Relaxed surfaces of ZnCr2O4 (Fd-3m)

Miller indices refer to the conventional cell with roughly a = 8.3 Å. A slab's termination, or an adsorbate's site, needn't be the most stable one. Unless it was free, the lattice is the bulk crystal's, which may come from another functional.

A (100) slab with NH3 added as an adsorbate (32 Cr, 3 H, 1 N, 64 O and 16 Zn atoms), relaxed in RPBE with the first 57 atoms held:
116
Lattice="8.4524 0 0 0 8.4524 0 0 0 31.2823" pbc="T T F"
Zn 7.396 1.056 6.573
O 4.113 0.147 6.856
O 2.227 1.966 6.856
O 8.291 4.331 6.859
O 6.501 6.234 6.859
O 6.167 2.291 6.999
O 0.173 8.274 7
Cr 2.23 0.011 7.089
Cr 4.11 2.102 7.089
O 4.361 4.067 7.114
Cr 6.33 4.36 7.1
Cr 0.01 6.205 7.1
O 1.978 6.499 7.114
Zn 1.113 3.226 7.861
Zn 5.226 7.34 7.861
O 4.314 2.214 9.016
O 6.255 4.118 9.017
O 0.084 6.448 9.017
O 2.026 8.351 9.016
Cr 0.023 0.007 9.11
O 6.451 0.095 9.15
O 8.341 2.019 9.15
Cr 6.316 2.107 9.11
Cr 4.224 4.264 9.05
Cr 2.115 6.302 9.05
O 2.209 4.304 9.185
O 4.131 6.262 9.185
Zn 3.17 1.057 10.183
Zn 7.396 5.283 10.187
O 8.352 0.087 11.088
O 6.44 2.026 11.088
O 4.117 4.324 11.107
O 2.222 6.242 11.107
Cr 6.324 0.008 11.187
Cr 0.015 2.105 11.187
Cr 2.106 4.24 11.196
Cr 4.234 6.326 11.196
O 2.018 2.215 11.319
O 0.089 4.117 11.318
O 6.25 6.448 11.318
O 4.321 8.351 11.319
Zn 5.269 3.183 12.269
Zn 1.071 7.383 12.269
O 0.086 2.212 13.207
O 2.022 4.122 13.224
O 4.317 6.444 13.224
O 6.253 8.354 13.207
Cr 4.24 0.01 13.331
Cr 2.099 2.104 13.331
Cr 0.013 4.234 13.33
Cr 6.327 6.332 13.33
O 2.217 0.089 13.437
O 4.122 2.025 13.437
O 6.441 4.317 13.436
O 8.35 6.249 13.436
Zn 7.396 1.057 14.392
Zn 3.17 5.283 14.391
O 4.124 0.091 15.347
O 2.215 2.024 15.347
O 8.349 4.315 15.346
O 6.442 6.251 15.346
Cr 2.099 0.009 15.451
Cr 4.239 2.105 15.452
Cr 6.326 4.236 15.45
Cr 0.013 6.331 15.45
O 6.25 2.216 15.56
O 4.313 4.127 15.573
O 2.025 6.44 15.569
O 0.089 8.35 15.562
Zn 1.048 3.162 16.518
Zn 5.289 7.402 16.518
O 4.319 2.219 17.464
O 6.246 4.121 17.463
O 0.091 6.443 17.462
O 2.021 8.347 17.462
Cr 0.008 0.013 17.591
Cr 6.334 2.097 17.583
Cr 4.24 4.234 17.592
Cr 2.096 6.333 17.591
O 6.446 0.095 17.682
O 8.346 2.017 17.684
O 2.216 4.318 17.694
O 4.121 6.248 17.693
Zn 3.167 1.057 18.59
Zn 7.395 5.284 18.592
O 8.356 0.077 19.608
O 6.441 2.028 19.599
O 4.126 4.309 19.631
O 2.207 6.261 19.615
Cr 6.337 0.029 19.73
Cr 0.007 2.078 19.734
Cr 2.105 4.261 19.69
Cr 4.221 6.317 19.691
O 2.034 2.235 19.76
O 0.087 4.13 19.77
O 6.237 6.433 19.761
O 4.303 8.341 19.768
Zn 5.344 3.101 20.879
Zn 1.018 7.428 20.938
Cr 4.208 0.096 21.681
Cr 2.099 2.006 21.67
O 0.147 2.29 21.682
O 1.985 4.098 21.739
Cr 8.376 4.258 21.691
Cr 6.421 6.332 21.678
O 4.339 6.471 21.738
O 6.181 8.277 21.678
O 2.256 0.13 21.944
O 8.307 6.204 21.946
O 4.08 2 21.968
O 6.457 4.348 21.985
Zn 3.417 5.027 22.531
H 5.444 4.159 23.63
H 4.248 3.093 23.98
N 4.486 4.09 24.035
H 4.484 4.402 25.006

A (100) slab with NH3 added as an adsorbate (32 Cr, 3 H, 1 N, 64 O and 16 Zn atoms), relaxed in RPBE with the first 57 atoms held:
116
Lattice="8.4524 0 0 0 8.4524 0 0 0 31.2823" pbc="T T F"
Zn 7.396 1.056 6.573
O 4.113 0.147 6.856
O 2.227 1.966 6.856
O 8.291 4.331 6.859
O 6.501 6.234 6.859
O 6.167 2.291 6.999
O 0.173 8.274 7
Cr 2.23 0.011 7.089
Cr 4.11 2.102 7.089
O 4.361 4.067 7.114
Cr 6.33 4.36 7.1
Cr 0.01 6.205 7.1
O 1.978 6.499 7.114
Zn 1.113 3.226 7.861
Zn 5.226 7.34 7.861
O 4.314 2.214 9.016
O 6.255 4.118 9.017
O 0.084 6.448 9.017
O 2.026 8.351 9.016
Cr 0.023 0.007 9.11
O 6.451 0.095 9.15
O 8.341 2.019 9.15
Cr 6.316 2.107 9.11
Cr 4.224 4.264 9.05
Cr 2.115 6.302 9.05
O 2.209 4.304 9.185
O 4.131 6.262 9.185
Zn 3.17 1.057 10.183
Zn 7.396 5.283 10.187
O 8.352 0.087 11.088
O 6.44 2.026 11.088
O 4.117 4.324 11.107
O 2.222 6.242 11.107
Cr 6.324 0.008 11.187
Cr 0.015 2.105 11.187
Cr 2.106 4.24 11.196
Cr 4.234 6.326 11.196
O 2.018 2.215 11.319
O 0.089 4.117 11.318
O 6.25 6.448 11.318
O 4.321 8.351 11.319
Zn 5.269 3.183 12.269
Zn 1.071 7.383 12.269
O 0.086 2.212 13.207
O 2.022 4.122 13.224
O 4.317 6.444 13.224
O 6.253 8.354 13.207
Cr 4.24 0.01 13.331
Cr 2.099 2.104 13.331
Cr 0.013 4.234 13.33
Cr 6.327 6.332 13.33
O 2.217 0.089 13.437
O 4.122 2.025 13.437
O 6.441 4.317 13.436
O 8.35 6.249 13.436
Zn 7.396 1.057 14.392
Zn 3.17 5.283 14.391
O 4.124 0.091 15.346
O 2.215 2.022 15.346
O 8.348 4.314 15.344
O 6.444 6.251 15.345
Cr 2.099 0.007 15.452
Cr 4.239 2.106 15.451
Cr 6.326 4.236 15.453
Cr 0.014 6.329 15.453
O 6.249 2.217 15.559
O 4.313 4.128 15.574
O 2.027 6.437 15.576
O 0.089 8.347 15.559
Zn 1.039 3.155 16.511
Zn 5.299 7.411 16.512
O 4.315 2.224 17.462
O 6.246 4.127 17.466
O 0.095 6.439 17.466
O 2.02 8.341 17.463
Cr 0.002 0.011 17.586
Cr 6.33 2.099 17.588
Cr 4.245 4.236 17.593
Cr 2.099 6.33 17.594
O 6.445 0.094 17.684
O 8.341 2.013 17.673
O 2.216 4.312 17.686
O 4.131 6.252 17.694
Zn 3.168 1.058 18.581
Zn 7.372 5.309 18.621
O 8.351 0.078 19.597
O 6.429 2.032 19.599
O 4.114 4.322 19.633
O 2.231 6.242 19.633
Cr 6.337 0.024 19.748
Cr 8.443 2.075 19.724
O 0.085 4.121 19.745
Cr 2.084 4.229 19.657
Cr 4.269 6.336 19.669
O 2.024 2.22 19.754
O 6.258 6.437 19.817
O 4.307 8.347 19.755
Zn 5.341 3.13 20.919
Zn 0.996 7.446 20.89
Cr 4.206 0.159 21.663
Cr 2.089 1.987 21.67
O 0.124 2.273 21.664
Cr 8.322 4.249 21.667
O 6.179 8.339 21.685
O 1.922 4.048 21.77
Cr 6.425 6.373 21.841
O 4.372 6.548 21.785
O 2.251 0.112 21.932
O 4.05 2.026 21.933
O 8.368 6.187 21.921
O 6.452 4.371 21.954
Zn 3.112 5.329 22.148
N 6.543 6.585 24.001
H 7.55 6.713 24.131
H 6.074 7.42 24.357
H 6.249 5.774 24.548

A (100) slab (32 Cr, 64 O and 16 Zn atoms), relaxed in RPBE with the first 57 atoms held:
112
Lattice="8.4524 0 0 0 8.4524 0 0 0 31.2823" pbc="T T F"
Zn 7.396 1.056 6.573
O 4.113 0.147 6.856
O 2.227 1.966 6.856
O 8.291 4.331 6.859
O 6.501 6.234 6.859
O 6.167 2.291 6.999
O 0.173 8.274 7
Cr 2.23 0.011 7.089
Cr 4.11 2.102 7.089
O 4.361 4.067 7.114
Cr 6.33 4.36 7.1
Cr 0.01 6.205 7.1
O 1.978 6.499 7.114
Zn 1.113 3.226 7.861
Zn 5.226 7.34 7.861
O 4.314 2.214 9.016
O 6.255 4.118 9.017
O 0.084 6.448 9.017
O 2.026 8.351 9.016
Cr 0.023 0.007 9.11
O 6.451 0.095 9.15
O 8.341 2.019 9.15
Cr 6.316 2.107 9.11
Cr 4.224 4.264 9.05
Cr 2.115 6.302 9.05
O 2.209 4.304 9.185
O 4.131 6.262 9.185
Zn 3.17 1.057 10.183
Zn 7.396 5.283 10.187
O 8.352 0.087 11.088
O 6.44 2.026 11.088
O 4.117 4.324 11.107
O 2.222 6.242 11.107
Cr 6.324 0.008 11.187
Cr 0.015 2.105 11.187
Cr 2.106 4.24 11.196
Cr 4.234 6.326 11.196
O 2.018 2.215 11.319
O 0.089 4.117 11.318
O 6.25 6.448 11.318
O 4.321 8.351 11.319
Zn 5.269 3.183 12.269
Zn 1.071 7.383 12.269
O 0.086 2.212 13.207
O 2.022 4.122 13.224
O 4.317 6.444 13.224
O 6.253 8.354 13.207
Cr 4.24 0.01 13.331
Cr 2.099 2.104 13.331
Cr 0.013 4.234 13.33
Cr 6.327 6.332 13.33
O 2.217 0.089 13.437
O 4.122 2.025 13.437
O 6.441 4.317 13.436
O 8.35 6.249 13.436
Zn 7.396 1.057 14.392
Zn 3.17 5.283 14.391
O 4.125 0.09 15.346
O 2.216 2.021 15.346
O 8.349 4.314 15.345
O 6.444 6.25 15.345
Cr 2.101 0.006 15.452
Cr 4.239 2.105 15.452
Cr 6.325 4.235 15.451
Cr 0.015 6.329 15.451
O 6.249 2.217 15.558
O 4.312 4.127 15.575
O 2.027 6.437 15.575
O 0.091 8.348 15.558
Zn 1.043 3.155 16.512
Zn 5.297 7.408 16.513
O 4.316 2.221 17.464
O 6.245 4.123 17.463
O 0.096 6.439 17.463
O 2.025 8.342 17.464
Cr 0.008 0.012 17.585
Cr 6.332 2.098 17.586
Cr 4.242 4.233 17.595
Cr 2.099 6.33 17.596
O 6.449 0.097 17.675
O 8.344 2.015 17.674
O 2.214 4.312 17.694
O 4.127 6.251 17.695
Zn 3.172 1.054 18.594
Zn 7.398 5.281 18.598
O 8.357 0.075 19.596
O 6.436 2.033 19.597
O 4.115 4.318 19.632
O 2.226 6.243 19.633
Cr 6.342 0.036 19.73
Cr 0 2.073 19.729
Cr 2.091 4.23 19.671
Cr 4.251 6.33 19.672
O 2.029 2.219 19.764
O 0.089 4.123 19.765
O 6.253 6.439 19.764
O 4.31 8.34 19.764
Zn 5.339 3.112 20.921
Zn 0.998 7.449 20.919
Cr 4.236 0.13 21.682
Cr 2.104 1.975 21.681
O 0.136 2.269 21.666
Cr 8.338 4.234 21.692
Cr 6.456 6.324 21.692
O 6.205 8.289 21.666
O 1.94 4.044 21.783
O 4.401 6.515 21.786
O 2.276 0.1 21.924
O 4.065 2.004 21.924
O 6.455 4.37 21.926
O 8.341 6.189 21.928
Zn 3.165 5.284 22.215
